Relaxed crystal structures

Li2WO4 (C2/c), relaxed in r2SCAN:
{"group": "C2/c", "cell": {"a": 10.191, "b": 5.921, "c": 4.937, "beta": 109.38}, "sites": [["Li", "8f", 0.253, 0.1149, 0.7891], ["W", "4e", 0, 0.18, 0.25], ["O", "8f", 0.1131, 0.901, 0.5239], ["O", "8f", 0.1259, 0.3633, 0.4769]]}

Li2WO4 (C2/c), relaxed in PBEsol:
{"group": "C2/c", "cell": {"a": 10.198, "b": 5.923, "c": 4.934, "beta": 109.66}, "sites": [["Li", "8f", 0.2536, 0.115, 0.7883], ["W", "4e", 0, 0.1779, 0.25], ["O", "8f", 0.1127, 0.9011, 0.5225], ["O", "8f", 0.1265, 0.3626, 0.4778]]}

Li2MoO4 (C2/c), relaxed in r2SCAN:
{"group": "C2/c", "cell": {"a": 10.076, "b": 5.949, "c": 4.914, "beta": 108.24}, "sites": [["Li", "8f", 0.2497, 0.117, 0.7877], ["Mo", "4e", 0, 0.1856, 0.25], ["O", "8f", 0.1153, 0.9005, 0.5292], ["O", "8f", 0.1244, 0.3633, 0.4781]]}

Li3TcO5 (P-1), relaxed in r2SCAN:
{"group": "P-1", "cell": {"a": 5.001, "b": 7.592, "c": 5.061, "alpha": 103.11, "beta": 102.47, "gamma": 107.78}, "sites": [["Li", "2i", 0.3021, 0.0953, 0.5056], ["Li", "2i", 0.8623, 0.301, 0.4865], ["Li", "1d", 0.5, 0, 0], ["Li", "1h", 0.5, 0.5, 0.5], ["Tc", "2i", 0.1186, 0.2293, -0.0126], ["O", "2i", 0.9003, 0.0326, 0.216], ["O", "2i", 0.2791, 0.3388, 0.7659], ["O", "2i", 0.0923, 0.4171, 0.2497], ["O", "2i", 0.4527, 0.2407, 0.245], ["O", "2i", 0.738, 0.1509, 0.7645]]}

Li3TcO5 (P4/nmm), relaxed in r2SCAN:
{"group": "P4/nmm", "origin": 2, "cell": {"a": 6.527, "c": 4.679}, "sites": [["Li", "2a", 0.75, 0.25, 0], ["Li", "4e", 0, 0, 0.5], ["Tc", "2c", 0.25, 0.25, 0.1378], ["O", "8i", 0.25, 0.5165, 0.2545], ["O", "2c", 0.25, 0.25, 0.7693]]}

Li3TcO5 (Cc), relaxed in r2SCAN:
{"group": "Cc", "cell": {"a": 8.769, "b": 5.799, "c": 7.937, "beta": 94.89}, "sites": [["Li", "4a", 0.1, 0.3412, 0.95], ["Li", "4a", 0.8772, 0.3159, 0.582], ["Li", "4a", 0.2013, 0.8322, 0.1494], ["Tc", "4a", -0.0024, 0.8301, 0.7669], ["O", "4a", -0.0025, 0.1372, 0.7634], ["O", "4a", 0.0876, 0.6938, 0.9468], ["O", "4a", 0.9161, 0.6529, 0.5966], ["O", "4a", 0.8097, 0.8187, 0.8512], ["O", "4a", 0.171, 0.8341, 0.6516]]}
